Relaxed structures from a DFT study of CH2 adsorbed on Sc/Si-terminated ScSi(010) (axes c < a < b)

They can include metastable forms and reference structures, such as a clean host or a free molecule. Learned potentials proposed many of the starting structures, and made any amorphous part.

A slab (CH2Sc32Si32), relaxed in rev-vdW-DF2 with the first 32 atoms held:
67
Lattice="10.8048 0 0 -0.896 10.7675 0 0 0 22.5" pbc="T T F"
Sc 0.619 0.673 6
Sc 6.022 0.673 6
Sc 3.096 3.365 6
Sc 8.499 3.365 6
Sc 0.171 6.057 6
Sc 5.574 6.057 6
Sc 2.648 8.749 6
Sc 8.051 8.749 6
Si 3.321 0.673 6.562
Si 8.723 0.673 6.562
Si 0.395 3.365 6.562
Si 5.798 3.365 6.562
Si 2.873 6.057 6.562
Si 8.275 6.057 6.562
Si -0.053 8.749 6.562
Si 5.35 8.749 6.562
Si 4.559 2.019 8.182
Si 9.961 2.019 8.182
Si 1.634 4.711 8.182
Si 7.036 4.711 8.182
Si 4.111 7.403 8.182
Si 9.514 7.403 8.182
Si 1.186 10.095 8.182
Si 6.588 10.095 8.182
Sc 1.858 2.019 8.744
Sc 7.26 2.019 8.744
Sc 4.335 4.711 8.744
Sc 9.738 4.711 8.744
Sc 1.41 7.403 8.744
Sc 6.812 7.403 8.744
Sc 3.887 10.095 8.744
Sc 9.289 10.095 8.744
Sc 4.565 1.995 10.939
Sc 9.967 2.038 10.932
Sc 1.609 4.715 10.939
Sc 7.024 4.687 10.925
Sc 4.089 7.39 10.926
Sc 1.204 10.102 10.932
Sc 9.496 7.417 10.973
Sc 6.604 10.078 10.974
Si 9.317 10.125 11.445
Si 1.861 2.023 11.495
Si 7.262 2.006 11.504
Si 4.314 4.688 11.454
Si 9.715 4.722 11.521
Si 1.397 7.404 11.503
Si 6.81 7.4 11.517
Si 3.9 10.074 11.52
Si 0.622 0.676 13.139
Si 3.094 3.361 13.149
Si 5.517 5.995 13.065
Si 6.027 0.656 13.178
Si 8.49 3.365 13.169
Si 0.154 6.061 13.178
Si 2.649 8.74 13.168
Si 8.066 8.765 13.187
Sc 3.32 0.674 13.577
Sc 8.737 0.666 13.568
Sc 0.397 3.365 13.577
Sc 5.79 3.353 13.57
Sc 2.861 6.048 13.57
Sc -0.061 8.762 13.568
Sc 8.227 6.108 13.655
Sc 5.403 8.705 13.654
C 7.374 8.015 14.852
H 6.653 7.22 15.169
H 7.828 8.512 15.72

A slab (CH2Sc32Si32), relaxed in rev-vdW-DF2 with the first 32 atoms held:
67
Lattice="10.8048 0 0 -0.896 10.7675 0 0 0 22.5" pbc="T T F"
Sc 0.619 0.673 6
Sc 6.022 0.673 6
Sc 3.096 3.365 6
Sc 8.499 3.365 6
Sc 0.171 6.057 6
Sc 5.574 6.057 6
Sc 2.648 8.749 6
Sc 8.051 8.749 6
Si 3.321 0.673 6.562
Si 8.723 0.673 6.562
Si 0.395 3.365 6.562
Si 5.798 3.365 6.562
Si 2.873 6.057 6.562
Si 8.275 6.057 6.562
Si -0.053 8.749 6.562
Si 5.35 8.749 6.562
Si 4.559 2.019 8.182
Si 9.961 2.019 8.182
Si 1.634 4.711 8.182
Si 7.036 4.711 8.182
Si 4.111 7.403 8.182
Si 9.514 7.403 8.182
Si 1.186 10.095 8.182
Si 6.588 10.095 8.182
Sc 1.858 2.019 8.744
Sc 7.26 2.019 8.744
Sc 4.335 4.711 8.744
Sc 9.738 4.711 8.744
Sc 1.41 7.403 8.744
Sc 6.812 7.403 8.744
Sc 3.887 10.095 8.744
Sc 9.289 10.095 8.744
Sc 4.557 2.041 10.944
Sc 9.966 2.015 10.948
Sc 1.641 4.69 10.947
Sc 7.04 4.708 10.943
Sc 4.124 7.391 10.916
Sc 9.492 7.403 10.944
Sc 1.159 10.119 10.927
Sc 6.609 10.089 10.948
Si 1.862 2.025 11.512
Si 7.264 2.013 11.5
Si 4.333 4.71 11.505
Si 9.743 4.707 11.499
Si 1.377 7.355 11.463
Si 6.813 7.405 11.505
Si 3.932 10.132 11.462
Si 9.284 10.09 11.512
Si 2.612 8.783 12.854
Si 5.593 6.039 13.128
Si 0.615 0.677 13.18
Si 6.025 0.659 13.173
Si 3.098 3.388 13.193
Si 8.505 3.359 13.166
Si 0.184 6.055 13.174
Si 8.028 8.745 13.193
Sc 3.321 0.658 13.573
Sc 8.718 0.664 13.592
Sc 0.404 3.371 13.592
Sc 5.801 3.356 13.58
Sc 8.284 6.053 13.58
Sc 2.928 6.189 13.618
Sc -0.037 8.749 13.573
Sc 5.224 8.683 13.618
C 2.979 8.442 14.697
H 2.209 7.938 15.322
H 3.43 9.247 15.319

A slab (CH2Sc32Si32), relaxed in rev-vdW-DF2 with the first 32 atoms held:
67
Lattice="10.8048 0 0 -0.896 10.7675 0 0 0 22.5" pbc="T T F"
Sc 0.619 0.673 6
Sc 6.022 0.673 6
Sc 3.096 3.365 6
Sc 8.499 3.365 6
Sc 0.171 6.057 6
Sc 5.574 6.057 6
Sc 2.648 8.749 6
Sc 8.051 8.749 6
Si 3.321 0.673 6.562
Si 8.723 0.673 6.562
Si 0.395 3.365 6.562
Si 5.798 3.365 6.562
Si 2.873 6.057 6.562
Si 8.275 6.057 6.562
Si -0.053 8.749 6.562
Si 5.35 8.749 6.562
Si 4.559 2.019 8.182
Si 9.961 2.019 8.182
Si 1.634 4.711 8.182
Si 7.036 4.711 8.182
Si 4.111 7.403 8.182
Si 9.514 7.403 8.182
Si 1.186 10.095 8.182
Si 6.588 10.095 8.182
Sc 1.858 2.019 8.744
Sc 7.26 2.019 8.744
Sc 4.335 4.711 8.744
Sc 9.738 4.711 8.744
Sc 1.41 7.403 8.744
Sc 6.812 7.403 8.744
Sc 3.887 10.095 8.744
Sc 9.289 10.095 8.744
Sc 4.567 2.011 10.923
Sc 9.914 2.013 10.94
Sc 1.626 4.718 10.924
Sc 7.084 4.717 10.94
Sc 4.113 7.451 10.94
Sc 1.184 10.046 10.94
Sc 9.532 7.385 10.956
Sc 6.569 10.112 10.956
Si 1.798 1.954 11.432
Si 4.395 4.776 11.432
Si 7.24 2.036 11.53
Si 9.758 4.694 11.53
Si 1.429 7.384 11.53
Si 6.824 7.416 11.486
Si 3.868 10.113 11.53
Si 9.278 10.082 11.486
Si 3.097 3.365 12.782
Si 0.591 0.642 13.142
Si 5.602 6.088 13.142
Si 5.988 0.705 13.205
Si 8.499 3.365 13.204
Si 0.206 6.025 13.205
Si 2.648 8.749 13.204
Si 8.051 8.749 13.166
Sc 8.709 0.672 13.585
Sc 3.263 0.756 13.598
Sc 0.483 3.314 13.598
Sc 5.71 3.416 13.598
Sc 2.93 5.974 13.597
Sc 8.289 6.058 13.585
Sc -0.052 8.734 13.585
Sc 5.349 8.763 13.585
C 3.097 3.364 14.629
H 3.764 2.751 15.278
H 2.43 3.978 15.277

A slab (CH2Sc32Si32), relaxed in rev-vdW-DF2 with the first 32 atoms held:
67
Lattice="10.8048 0 0 -0.896 10.7675 0 0 0 22.5" pbc="T T F"
Sc 0.619 0.673 6
Sc 6.022 0.673 6
Sc 3.096 3.365 6
Sc 8.499 3.365 6
Sc 0.171 6.057 6
Sc 5.574 6.057 6
Sc 2.648 8.749 6
Sc 8.051 8.749 6
Si 3.321 0.673 6.562
Si 8.723 0.673 6.562
Si 0.395 3.365 6.562
Si 5.798 3.365 6.562
Si 2.873 6.057 6.562
Si 8.275 6.057 6.562
Si -0.053 8.749 6.562
Si 5.35 8.749 6.562
Si 4.559 2.019 8.182
Si 9.961 2.019 8.182
Si 1.634 4.711 8.182
Si 7.036 4.711 8.182
Si 4.111 7.403 8.182
Si 9.514 7.403 8.182
Si 1.186 10.095 8.182
Si 6.588 10.095 8.182
Sc 1.858 2.019 8.744
Sc 7.26 2.019 8.744
Sc 4.335 4.711 8.744
Sc 9.738 4.711 8.744
Sc 1.41 7.403 8.744
Sc 6.812 7.403 8.744
Sc 3.887 10.095 8.744
Sc 9.289 10.095 8.744
Sc 4.575 2.004 10.92
Sc 1.634 4.711 10.946
Sc 7.036 4.711 10.934
Sc 9.497 7.418 10.919
Sc 1.186 10.095 10.934
Sc 6.588 10.094 10.938
Sc 9.976 2.035 10.96
Sc 4.097 7.387 10.96
Si 1.865 2.013 11.497
Si 7.28 2.021 11.504
Si 4.342 4.704 11.497
Si 9.731 4.717 11.496
Si 1.403 7.409 11.496
Si 6.793 7.4 11.504
Si 3.886 10.075 11.504
Si 9.29 10.114 11.504
Si 3.155 3.311 13.06
Si 0.113 6.111 13.06
Si 0.626 0.707 13.168
Si 6.034 0.661 13.157
Si 8.532 3.374 13.168
Si 5.54 6.047 13.168
Si 2.642 8.715 13.168
Si 8.038 8.76 13.157
Sc 3.337 0.654 13.575
Sc 8.731 0.681 13.597
Sc 5.818 3.35 13.575
Sc 8.254 6.072 13.575
Sc 5.342 8.74 13.597
Sc -0.069 8.768 13.575
Sc 0.54 3.523 13.835
Sc 2.727 5.899 13.835
C 1.631 4.713 15.363
H 2.304 4.094 15.992
H 0.957 5.335 15.987

A slab (CH2Sc32Si32), relaxed in rev-vdW-DF2 with the first 32 atoms held:
67
Lattice="10.8048 0 0 -0.896 10.7675 0 0 0 22.5" pbc="T T F"
Sc 0.619 0.673 6
Sc 6.022 0.673 6
Sc 3.096 3.365 6
Sc 8.499 3.365 6
Sc 0.171 6.057 6
Sc 5.574 6.057 6
Sc 2.648 8.749 6
Sc 8.051 8.749 6
Si 3.321 0.673 6.562
Si 8.723 0.673 6.562
Si 0.395 3.365 6.562
Si 5.798 3.365 6.562
Si 2.873 6.057 6.562
Si 8.275 6.057 6.562
Si -0.053 8.749 6.562
Si 5.35 8.749 6.562
Si 4.559 2.019 8.182
Si 9.961 2.019 8.182
Si 1.634 4.711 8.182
Si 7.036 4.711 8.182
Si 4.111 7.403 8.182
Si 9.514 7.403 8.182
Si 1.186 10.095 8.182
Si 6.588 10.095 8.182
Sc 1.858 2.019 8.744
Sc 7.26 2.019 8.744
Sc 4.335 4.711 8.744
Sc 9.738 4.711 8.744
Sc 1.41 7.403 8.744
Sc 6.812 7.403 8.744
Sc 3.887 10.095 8.744
Sc 9.289 10.095 8.744
Sc 4.546 2.03 10.916
Sc 9.983 2.019 10.944
Sc 1.631 4.714 10.943
Sc 7.029 4.731 10.948
Sc 4.113 7.38 10.944
Sc 9.509 7.407 10.948
Sc 1.165 10.099 10.947
Sc 6.615 10.07 10.927
Si 1.857 2.016 11.505
Si 7.293 2.067 11.463
Si 4.337 4.712 11.505
Si 9.731 4.714 11.5
Si 1.406 7.408 11.499
Si 6.808 7.397 11.512
Si 3.843 10.058 11.463
Si 9.295 10.099 11.511
Si 6.059 0.64 12.855
Si 3.077 3.382 13.128
Si 0.643 0.677 13.192
Si 8.485 3.366 13.174
Si 5.572 6.034 13.193
Si 0.164 6.063 13.166
Si 8.055 8.745 13.18
Si 2.646 8.761 13.173
Sc 3.446 0.738 13.617
Sc 8.709 0.672 13.572
Sc 5.742 3.233 13.618
Sc 0.386 3.368 13.58
Sc 2.868 6.065 13.58
Sc 8.266 6.051 13.592
Sc -0.048 8.758 13.592
Sc 5.348 8.764 13.573
C 5.684 0.981 14.697
H 5.221 0.176 15.312
H 6.457 1.471 15.329
